Relaxed surfaces of Zr2Zn2Al (Fdd2)

Miller indices refer to the conventional cell with roughly a = 9.5 Å, b = 13.7 Å, c = 5.5 Å. A slab's termination, or an adsorbate's site, needn't be the most stable one. Unless it was free, the lattice is the bulk crystal's, which may come from another functional.

A (151) slab (10 Al, 20 Zn and 20 Zr atoms, net moment 8.1 μB), relaxed in r2SCAN with the first 14 atoms held:
50
Lattice="5.4511 0 0 -1.39 13.7227 0 0 0 25.8585" pbc="T T F"
Zn 2.643 0.367 10.979
Zr 4.151 5.077 11.15
Al 4.319 1.684 12.311
Zn -0.104 12.129 12.306
Zr 1.346 9.528 12.573
Zr 1.425 6.113 12.905
Al 4.308 7.528 12.912
Zn 2.824 3.589 13.127
Zr 2.704 12.599 13.126
Zn 0.098 3.663 13.253
Zn 3.99 10.019 13.381
Zr 1.436 1.006 13.553
Zn 2.633 8.058 14.708
Al 0.214 11.336 14.714
Zn 1.321 6.533 7.437
Al 4.236 9.537 7.626
Zr 2.645 3.817 7.949
Al 0.148 1.934 8.001
Zn 2.798 11.676 8.179
Zr 2.694 0.584 8.286
Zn 0.108 11.646 8.27
Zn -0.102 4.414 8.449
Zr 4.065 6.92 8.465
Zr 1.496 9.09 8.716
Zn 4.049 2.46 9.914
Al 1.528 5.76 9.925
Zr 4.075 13.574 10.11
Al 1.529 11.62 10.447
Zr 4.123 10.236 10.467
Zr 1.365 2.936 10.689
Zn 0.099 7.709 10.742
Zn 2.785 7.739 10.876
Zr 4.108 5.45 15.046
Zr 4.194 2.031 15.294
Al 1.593 3.431 15.33
Zn -1.318 13.225 15.535
Zr -0.008 8.504 15.604
Zn 1.461 13.326 15.618
Zn 1.324 5.942 15.707
Zr 2.753 10.683 16.009
Al 2.828 7.339 17.15
Zr 1.367 1.32 17.316
Zn -0.021 3.88 17.278
Zr 0.082 11.758 17.587
Zr 2.752 4.478 17.803
Al 2.84 13.225 17.765
Zn 4.016 1.974 18.13
Zr -0.039 6.531 18.053
Zn 1.352 9.237 18.06
Zn 4.176 9.307 18.069

A (331) slab (10 Al, 20 Zn and 20 Zr atoms, net moment 10.6 μB), relaxed in r2SCAN with the first 15 atoms held:
50
Lattice="8.4208 0 0 -2.643 9.0772 0 0 0 25.75" pbc="T T F"
Al 1.567 0.024 10.967
Zn 6.781 3.536 10.953
Zr 1.264 3.594 11.196
Zn 5.58 5.645 12.203
Zr 1.63 8.624 12.226
Al 3.135 5.404 12.731
Zr 7.649 1.311 12.752
Zn 2.132 1.462 12.95
Zr 4.64 2.893 12.897
Zn 0.689 5.966 12.876
Al -1.076 4.172 13.319
Zn 4.138 7.683 13.305
Zr -1.379 7.742 13.547
Zn 5.58 0.715 14.554
Zr 1.63 3.695 14.577
Zn -0.265 6.469 7.639
Zr 6.916 0.287 7.764
Zn 4.759 2.145 8.115
Al 5.682 6.22 8.149
Zn 3.198 6.694 8.114
Zr 1.883 2.137 8.194
Zr 7.268 3.593 8.287
Zn -1.544 8.481 8.491
Al 1.437 4.918 8.601
Zr 1.304 8.587 8.942
Zr 4.228 4.418 9.801
Zn -0.169 1.497 9.907
Al 5.787 1.309 10.399
Zr -0.78 6.237 10.445
Zr 4.629 7.83 10.461
Zn 3.33 1.821 10.564
Zn 2.097 6.368 10.589
Al 3.159 0.447 15.047
Zn 0.749 1.068 15.2
Zr 5.019 5.48 15.198
Zn -0.494 5.647 15.29
Zr 2.048 7.039 15.288
Zn 4.153 2.753 15.609
Al 4.755 8.43 15.604
Zr 7.055 2.744 15.936
Zr -1.003 7.912 16.924
Zn 2.934 4.758 17.022
Al 0.525 4.49 17.3
Zr 5.017 0.439 17.358
Zr 2.143 2.026 17.482
Zn 6.605 5.269 17.62
Zn 8.007 0.646 17.788
Al 4.884 3.411 17.905
Zr 4.351 6.963 17.947
Zn 1.441 6.8 18.009

A (101) slab (10 Al, 20 Zn and 20 Zr atoms, net moment 4.5 μB), relaxed in r2SCAN with the first 16 atoms held:
50
Lattice="5.4511 0 0 0 13.9505 0 0 0 25.6689" pbc="T T F"
Zn 2.846 1.671 11.001
Zn 0.12 1.817 11.001
Zr 0.09 7.7 11.078
Zr 2.815 9.738 11.078
Al 4.341 0 12.227
Al 1.615 3.488 12.227
Zn 5.391 5.304 12.684
Zr 2.747 6.25 12.696
Zr 0.022 11.188 12.696
Zn 2.665 12.134 12.684
Zr 1.458 0.725 13.442
Zr 4.184 2.763 13.442
Zn 4.214 8.646 13.365
Zn 1.488 8.792 13.365
Al 0.258 6.975 14.591
Al 2.984 10.463 14.591
Al 1.416 0.18 7.635
Al 4.141 3.308 7.635
Zn 2.554 5.251 8.019
Zn 5.28 12.187 8.019
Zr 5.336 6.036 8.168
Zr 2.61 11.402 8.168
Zn 1.479 8.586 8.584
Zn 4.205 8.853 8.584
Zr 4.088 0.707 8.704
Zr 1.363 2.781 8.704
Al 2.99 6.978 9.904
Al 0.264 10.46 9.904
Zr 4.132 4.248 10.347
Zr 1.406 13.19 10.347
Zn 1.325 5.17 10.384
Zn 4.05 12.268 10.384
Zn 4.024 5.177 15.036
Zn 1.299 12.261 15.036
Zr 1.38 4.227 15.143
Zr 4.105 13.211 15.143
Zn 0.124 1.686 15.686
Zn 2.85 1.802 15.686
Zr 2.838 7.727 15.839
Zr 0.112 9.711 15.839
Al 4.304 3.518 16.975
Al 1.578 13.92 16.975
Zr 0.016 6.252 17.311
Zr 2.742 11.186 17.311
Zn 2.686 5.457 17.447
Zn 5.411 11.981 17.447
Zr 4.238 0.714 17.946
Zr 1.513 2.774 17.946
Zn 1.474 8.667 18.076
Zn 4.199 8.772 18.076

A (311) slab (8 Al, 16 Zn and 16 Zr atoms, net moment 8.4 μB), relaxed in r2SCAN with the first 17 atoms held:
40
Lattice="7.4908 0 0 2.987 8.9699 0 0 0 25.672" pbc="T T F"
Zr 2.046 0.873 10.924
Al 3.574 3.348 11.291
Zr 5.388 6.447 11.273
Zr 5.791 1.33 11.664
Zr 8.137 3.827 11.871
Al 8.315 6.752 11.96
Zn 3.039 8.025 11.972
Zn 5.427 4.02 12.85
Zn 6.785 8.55 12.822
Zn 0.686 1.332 13.338
Zr 3.042 5.517 13.599
Zr 3.396 2.121 13.948
Al 4.569 7.993 13.966
Zr 6.787 5.974 14.339
Zr 9.133 8.471 14.546
Al 6.323 2.426 14.635
Zn 8.539 3.699 14.647
Zn 6.417 3.63 7.526
Zn 1.719 1.142 8.073
Zr 4.237 5.185 8.418
Al 5.537 7.789 8.608
Zr 4.459 1.804 8.788
Zn 2.038 3.462 9.136
Zr 7.625 5.697 9.112
Zr 10.191 8.192 9.277
Al 7.351 2.138 9.441
Zn 7.443 8.34 10.132
Zn 5.806 3.882 10.269
Zn 2.64 5.645 10.613
Zn 6.406 8.691 15.432
Zn 4.779 4.18 15.512
Zn 9.24 5.92 16.118
Zr 0.987 1.23 16.254
Zr 4.445 6.715 16.504
Al 2.672 3.582 16.665
Zr 4.846 1.556 16.877
Zr 7.148 4.155 16.997
Al 7.346 7.166 17.18
Zn 9.715 8.312 17.338
Zn 5.589 8.892 18.028

A (111) slab (6 Al, 12 Zn and 12 Zr atoms, net moment 5.2 μB), relaxed in r2SCAN with the first 10 atoms held:
30
Lattice="5.4511 0 0 -1.3682 7.3648 0 0 0 27.0284" pbc="T T F"
Zn 0.109 1.086 11.977
Zn 2.835 1.225 12.024
Zr 1.368 3.709 12.159
Zn 4.012 4.608 12.451
Al 0.236 6.475 12.602
Al 4.33 2.414 13.721
Zr 2.804 6.772 13.985
Zr 1.447 1.337 14.639
Zn 2.654 3.988 14.736
Zr 0.011 4.88 15.051
Zn 2.825 2.642 7.523
Zn 0.07 2.794 7.543
Zr 3.986 5.348 7.914
Zn 1.202 6.137 8.024
Al 4.243 0.626 8.246
Al 1.562 3.919 9.282
Zr 1.405 0.949 9.466
Zr 4.151 2.881 10.097
Zn -0.069 5.497 10.308
Zr 2.737 6.372 10.563
Zn 1.45 7.026 16.469
Zn -1.233 7.141 16.501
Zr 4.082 2.224 16.752
Zn 1.306 3.08 16.904
Al 2.941 5.022 16.972
Al 1.605 0.943 18.342
Zr 0.062 5.258 18.349
Zr 2.907 7.141 18.998
Zn -0.085 2.606 19.318
Zr 2.691 3.598 19.358

A (011) slab (10 Al, 20 Zn and 20 Zr atoms, net moment 7.3 μB), relaxed in r2SCAN with the first 18 atoms held:
50
Lattice="7.4908 0 0 0 9.4353 0 0 0 27.2693" pbc="T T F"
Zn 0.053 5.398 12.14
Zn 3.798 6.397 12.14
Zr 1.05 0.745 12.586
Zr 4.796 1.614 12.586
Zr 2.401 3.973 13.115
Zr 6.146 7.821 13.115
Al 5.328 4.718 13.216
Al 1.582 7.077 13.216
Zn 7.181 3.039 13.465
Zn 3.436 8.756 13.465
Zn 6.548 0.68 14.683
Zn 2.802 1.679 14.683
Zr 0.055 5.462 15.129
Zr 3.8 6.332 15.129
Zr 5.15 3.104 15.658
Zr 1.405 8.691 15.658
Al 4.332 0 15.759
Al 0.587 2.359 15.759
Zr 3.03 0.629 7.675
Zr 6.775 1.73 7.675
Al 7.297 4.722 8.127
Al 3.552 7.073 8.127
Zr 4.474 4 8.186
Zr 0.729 7.794 8.186
Zn 1.724 3.047 8.298
Zn 5.47 8.748 8.298
Zn 1.044 0.707 9.619
Zn 4.79 1.652 9.619
Zr 2.036 5.483 9.962
Zr 5.781 6.311 9.962
Zr 7.141 3.099 10.548
Zr 3.396 8.695 10.548
Al 2.588 2.373 10.667
Al 6.333 9.421 10.667
Zn 4.415 4.056 10.964
Zn 0.67 7.738 10.964
Zn 2.439 4.018 15.937
Zn 6.184 7.776 15.937
Zn 5.605 5.395 17.294
Zn 1.86 6.399 17.294
Zr 6.583 0.683 17.643
Zr 2.838 1.676 17.643
Zr 0.448 4.079 18.048
Zr 4.194 7.715 18.048
Al 3.406 4.567 18.169
Al 7.151 7.227 18.169
Zn 5.37 2.944 18.563
Zn 1.624 8.85 18.563
Zn 4.542 0.621 19.55
Zn 0.797 1.738 19.55

A (120) slab (8 Al, 16 Zn and 16 Zr atoms, net moment 6.5 μB), relaxed in r2SCAN with the first 17 atoms held:
40
Lattice="5.462 0 0 -2.731 11.7337 0 0 0 25.8724" pbc="T T F"
Zn 0.027 1.363 11.244
Zr 2.81 5.523 11.33
Zr -1.287 8.631 11.566
Al 0.471 3.794 11.707
Zr 1.444 10.69 11.847
Zr 2.81 2.065 12.083
Zn 0.027 6.224 12.169
Zn -1.338 11.287 12.763
Al 1.837 7.764 13.109
Zn 4.124 4.24 13.454
Zn 0.027 9.304 14.048
Zr 0.079 1.729 14.135
Zr 1.444 4.837 14.371
Al 3.202 0 14.511
Zr -1.287 6.897 14.652
Zr 2.81 10.005 14.888
Zn 2.758 2.43 14.974
Al 4.546 3.348 7.623
Zn 1.318 0.173 7.842
Zn 2.81 5.084 8.376
Zr 0.083 9.384 8.692
Zr 4.078 0.685 8.883
Al 3.147 7.482 8.956
Zr 1.52 2.746 9.082
Zr 0.117 5.835 9.231
Zn 2.76 9.973 9.218
Zn 4.15 3.358 10.033
Al -0.959 11.51 10.348
Zn 1.383 8.017 10.659
Zn 1.41 7.491 15.549
Al 4.519 4.044 15.864
Zn 1.46 0.437 16.431
Zr 0.081 9.606 16.893
Zn 2.761 5.557 16.984
Zr 4.202 1.143 17.074
Zr 1.346 3.125 17.306
Al 3.128 8.041 17.298
Zr 0.079 6.177 17.519
Zn 2.772 10.496 17.675
Zn 4.079 3.695 18.364

A (210) slab (10 Al, 20 Zn and 20 Zr atoms, net moment 7.1 μB), relaxed in r2SCAN with the first 18 atoms held:
50
Lattice="5.462 0 0 -2.731 14.7266 0 0 0 25.5286" pbc="T T F"
Al -2.26 13.215 11.325
Zr 4.175 2.718 11.969
Zr 0.079 6.3 12.263
Zn 2.758 10.956 12.334
Zn 1.393 3.731 12.38
Al -0.894 9.156 12.442
Zn 1.393 14.58 12.504
Zn 2.758 7.355 12.551
Zr 0.079 12.011 12.622
Zr 1.444 0.867 12.915
Al 3.202 5.096 13.56
Zr 1.444 9.326 14.204
Zr 2.81 12.908 14.497
Zn 2.758 2.837 14.568
Zn -1.338 10.339 14.615
Al 4.568 1.037 14.677
Zn 1.393 6.461 14.739
Zn 0.027 13.963 14.786
Zr 1.506 4.14 7.71
Zn 4.2 5.076 7.75
Zn 0.049 12.527 7.893
Zn 1.422 1.245 7.972
Zr 2.825 7.683 7.971
Al 1.911 10.561 8.006
Zn 0.021 8.907 8.103
Zr 2.77 13.47 8.31
Zr 4.168 2.353 8.471
Al 0.384 6.578 9.077
Zr -1.281 10.864 9.745
Zr 0.073 14.403 10.02
Zn 0.023 4.322 10.115
Al 1.84 2.528 10.206
Zn 1.411 11.773 10.179
Zn 0.015 0.743 10.331
Zr 2.81 5.416 10.284
Zn -1.322 7.989 10.298
Zr 1.45 8.935 10.649
Zr 0.06 3.916 14.85
Zr -1.264 7.434 15.099
Al 0.428 11.697 15.776
Zr 1.446 1.202 16.4
Zr 2.846 4.845 16.678
Al 1.985 7.801 16.84
Zn 0.009 9.355 16.777
Zn 4.058 2.239 16.906
Zr 2.839 10.651 16.926
Zn 0.154 5.985 17.047
Zn -1.244 13.195 17.082
Zr 1.531 14.11 17.167
Al 0.497 3.6 17.707

A (011) slab (10 Al, 20 Zn and 20 Zr atoms, net moment 9.5 μB), relaxed in r2SCAN with the first 16 atoms held:
50
Lattice="7.4908 0 0 0 9.4353 0 0 0 27.7151" pbc="T T F"
Zn 6.548 0.68 12.586
Zn 2.802 1.679 12.586
Zr 0.055 5.462 13.032
Zr 3.8 6.332 13.032
Zr 5.15 3.104 13.561
Zr 1.405 8.691 13.561
Al 4.332 0 13.662
Al 0.587 2.359 13.662
Zn 2.44 4.038 13.911
Zn 6.186 7.756 13.911
Zn 5.552 5.398 15.129
Zn 1.807 6.397 15.129
Zr 6.55 0.745 15.575
Zr 2.804 1.614 15.575
Zr 0.409 3.973 16.104
Zr 4.155 7.821 16.104
Zn 4.777 1.783 7.649
Zr 1.987 5.352 8.082
Zr 5.831 6.438 8.116
Al 6.353 0.018 8.543
Al 2.474 2.325 8.537
Zr 7.226 3.13 8.632
Zr 3.506 8.754 8.594
Zn 4.438 4.041 8.719
Zn 0.772 7.79 8.744
Zn 3.782 6.368 10.023
Zn 0.059 5.44 10.083
Zr 1.042 0.753 10.462
Zr 4.797 1.6 10.49
Zr 6.136 7.829 10.947
Zr 2.394 3.973 10.966
Al 5.336 4.708 11.088
Al 1.592 7.098 11.119
Zn 7.17 3.032 11.414
Zn 3.425 8.764 11.403
Al 7.073 7.052 16.148
Al 3.34 4.793 16.292
Zn 5.183 3.085 16.371
Zn 1.421 8.739 16.368
Zn 4.661 0.621 17.743
Zn 0.837 1.607 17.726
Zr 5.737 5.396 18.124
Zr 1.702 6.443 18.093
Zr 3.239 2.889 18.479
Zr 6.913 8.634 18.484
Al 6.157 2.487 18.606
Al 2.424 9.283 18.59
Zn 0.705 4.038 18.963
Zn 4.265 7.575 18.976
Zn 3.491 5.246 19.846

A (111) slab (6 Al, 12 Zn and 12 Zr atoms, net moment 4.6 μB), relaxed in r2SCAN with the first 10 atoms held:
30
Lattice="5.4511 0 0 -1.3682 7.3648 0 0 0 27.3118" pbc="T T F"
Al 4.33 2.414 11.977
Zr 2.804 6.772 12.241
Zr 1.447 1.337 12.895
Zn 2.654 3.988 12.993
Zr 0.011 4.88 13.307
Zn 1.478 6.934 14.71
Zn -1.248 7.072 14.757
Zr 4.104 2.192 14.892
Zn 1.297 3.091 15.184
Al 2.973 4.958 15.335
Al 1.553 3.747 7.585
Zr 1.475 0.943 7.968
Zr 4.166 2.814 8.408
Zn -0.08 5.457 8.434
Zr 2.703 6.353 8.843
Zn 0.078 1.08 10.265
Zn 2.859 1.234 10.316
Zr 1.386 3.743 10.423
Zn 4.037 4.61 10.681
Al 0.241 6.488 10.826
Al 1.645 0.909 16.402
Zr 0.088 5.288 16.814
Zn -0.029 2.496 17.342
Zr 2.825 7.226 17.39
Zr 2.774 3.315 17.847
Zr 1.394 0.723 19.189
Zn 4.145 5.519 19.248
Zn 1.572 5.647 19.272
Zn 4.098 1.495 19.644
Al 0.285 3.475 19.596

A (313) slab (14 Al, 28 Zn and 28 Zr atoms, net moment 9.7 μB), relaxed in r2SCAN with the first 28 atoms held:
70
Lattice="5.4511 0 0 -1.3682 21.0588 0 0 0 25.9116" pbc="T T F"
Zr 4.104 3.557 10.787
Zn 1.297 4.498 10.881
Al 0.247 9.82 11.023
Zn 2.846 0.956 11.167
Zn 0.12 1.101 11.183
Zn 4.022 11.574 11.681
Zr 1.379 12.513 11.799
Zr 0.09 6.939 11.92
Zr 2.815 8.964 12.149
Al 2.973 20.217 12.197
Zr 4.104 17.42 12.353
Zn 1.297 18.361 12.447
Al 1.615 2.624 12.589
Zn 2.846 14.819 12.732
Zn 0.12 14.964 12.749
Zn -0.06 4.378 13.246
Zr 2.747 5.316 13.364
Zr 0.09 20.801 13.486
Zr 4.184 1.767 13.714
Al 4.341 13.021 13.763
Zr 0.022 10.223 13.918
Zn 2.665 11.164 14.013
Al 1.615 16.486 14.154
Zn 4.214 7.622 14.298
Zn 1.488 7.767 14.315
Zn -0.06 18.24 14.812
Zr 2.747 19.179 14.93
Zr 1.458 13.605 15.051
Al 0.023 20.945 7.639
Zr 1.216 18.215 7.846
Zn 3.889 18.972 7.798
Al 4.119 2.981 7.973
Zn 2.777 15.587 8.046
Zn 0.126 15.424 8.052
Zn 2.533 4.87 8.581
Zr 4.07 0.282 8.766
Zr -0.147 5.605 8.807
Zr 1.341 2.333 8.99
Al 1.542 13.558 9.158
Zn -0.142 11.714 9.348
Zr 2.642 10.861 9.409
Zn 1.48 8.063 9.537
Al 4.292 17.033 9.488
Zn 4.201 8.325 9.56
Zn 2.656 18.77 10.164
Zr 0.018 19.682 10.229
Zr 4.138 14.157 10.301
Zr 1.423 16.167 10.522
Al 2.997 6.331 10.679
Al 0.263 5.819 15.259
Zr 4.197 15.604 15.305
Zn 4.047 3.961 15.546
Zr 1.384 3.054 15.577
Zn 0.134 0.469 15.826
Zn 2.861 0.572 15.833
Al 2.967 9.301 15.788
Zn 1.293 11.148 16.412
Zr 4.09 12.004 16.37
Zr 2.829 6.378 16.53
Zr 0.17 8.361 16.731
Zr 1.38 16.915 16.933
Al 0.219 19.676 16.916
Zn 4.043 17.704 17.128
Al 4.326 2.155 17.33
Zn 0.114 14.312 17.396
Zn 2.809 14.418 17.401
Zr -0.001 4.91 17.875
Zr 2.875 20.303 17.945
Zn 2.686 4.006 18.016
Zr 1.553 1.284 18.19

A (221) slab (14 Al, 28 Zn and 28 Zr atoms, net moment 13.9 μB), relaxed in r2SCAN with the first 26 atoms held:
70
Lattice="8.4208 0 0 3.1348 13.4319 0 0 0 26.0021" pbc="T T F"
Al 3.135 6.385 11.24
Zn 9.11 6.964 11.285
Zn 4.138 8.73 11.406
Zr 7.042 8.83 11.635
Zr 4.273 0.53 11.768
Zr 4.64 3.942 11.843
Zr 7.649 2.359 11.977
Al 7.345 5.275 12.035
Zn 2.132 2.543 12.146
Zn 2.937 11.025 12.267
Al 8.913 10.88 12.829
Zn 6.467 11.459 12.874
Zn 9.916 13.224 12.995
Zr 4.399 13.325 13.224
Zr 1.63 5.025 13.357
Zr 1.997 8.437 13.433
Zr 5.006 6.854 13.566
Al 4.702 9.77 13.624
Zn 7.909 7.038 13.735
Zn 5.58 2.087 13.856
Al 3.135 1.943 14.418
Zn 0.689 2.522 14.463
Zn 4.138 4.287 14.584
Zr 7.042 4.388 14.813
Zr 7.408 9.52 14.947
Zr 7.775 12.932 15.022
Zn 5.542 11.115 7.637
Zn 9.033 11.318 8.187
Al 3.081 10.714 8.274
Zn 4.088 13.118 8.275
Zr 7.09 13.33 8.677
Zr 4.313 4.95 8.839
Zn 2.132 6.834 8.837
Zr 4.659 8.265 8.779
Al 7.19 9.671 8.844
Zr 7.643 6.857 8.922
Zn 8.2 1.975 9.108
Zn 3.241 2.475 9.642
Al 5.689 1.997 9.713
Zn 6.917 4.209 9.696
Zr 1.305 4.394 10.122
Zr 9.99 9.364 10.158
Zr 10.375 12.87 10.18
Zr 4.999 11.315 10.435
Al 1.544 0.759 10.491
Zn 7.858 11.432 10.578
Zn 5.607 6.531 10.75
Al 7.354 0.906 15.165
Zr 10.794 11.398 15.234
Zn 5.283 11.556 15.336
Zn 2.986 6.545 15.409
Al 8.962 6.491 15.894
Zn 6.496 7.003 15.989
Zn 9.939 8.833 16.105
Zr 4.371 8.82 16.406
Zr 1.586 0.672 16.521
Zr 1.928 4.041 16.537
Zr 5.008 2.273 16.706
Al 4.744 5.284 16.848
Zn 7.909 2.587 17.068
Zn 8.682 10.997 17.141
Al 6.285 10.676 17.516
Zn 3.985 11.637 17.657
Zn 7.137 13.107 17.744
Zr 10.091 13.314 17.713
Zr 7.592 5.226 17.986
Zr 2.363 6.905 18.144
Zr 8.007 8.332 18.094
Al 10.674 9.88 18.247
Zn 5.422 7.172 18.491
